Relaxed crystal structures

KBiGeTe3 (P3m1), relaxed in r2SCAN:
{"group": "P3m1", "cell": {"a": 4.425, "c": 11.935}, "sites": [["K", "1a", 0, 0, 0], ["Bi", "1b", "1/3", "2/3", 0.357], ["Ge", "1c", "2/3", "1/3", 0.6763], ["Te", "1a", 0, 0, 0.5111], ["Te", "1b", "1/3", "2/3", 0.7951], ["Te", "1c", "2/3", "1/3", 0.2027]]}

MgIn2Ge3Te2 (C2), relaxed in r2SCAN:
{"group": "C2", "cell": {"a": 14.046, "b": 6.312, "c": 6.308, "beta": 118.5}, "sites": [["Ge", "2a", 0, 0.206, 0], ["Mg", "2b", 0, 0.7635, 0.5], ["In", "4c", 0.749, 0.2732, 0.3025], ["Ge", "4c", 0.8861, 0.0129, 0.629], ["Te", "4c", 0.1227, 0.4846, 0.8958]]}

Li2MgGeTe4 (I-42m), relaxed in r2SCAN:
{"group": "I-42m", "cell": {"a": 6.257, "c": 12.652}, "sites": [["Li", "4d", 0, 0.5, 0.25], ["Mg", "2a", 0, 0, 0], ["Ge", "2b", 0, 0, 0.5], ["Te", "8i", 0.234, 0.234, 0.3753]]}

LiBiGe3Te5 (Cm), relaxed in r2SCAN:
{"group": "Cm", "cell": {"a": 14.345, "b": 4.269, "c": 10.956, "beta": 120.57}, "sites": [["Li", "2a", 0, 0, 0.01], ["Bi", "2a", 0.8047, 0, 0.2039], ["Ge", "2a", 0.6052, 0, 0.4181], ["Ge", "2a", 0.3886, 0, 0.596], ["Ge", "2a", 0.199, 0, 0.8193], ["Te", "2a", 0.0101, 0, 0.4913], ["Te", "2a", 0.8011, 0, 0.6775], ["Te", "2a", 0.5949, 0, 0.8753], ["Te", "2a", 0.3963, 0, 0.0725], ["Te", "2a", 0.1949, 0, 0.2878]]}
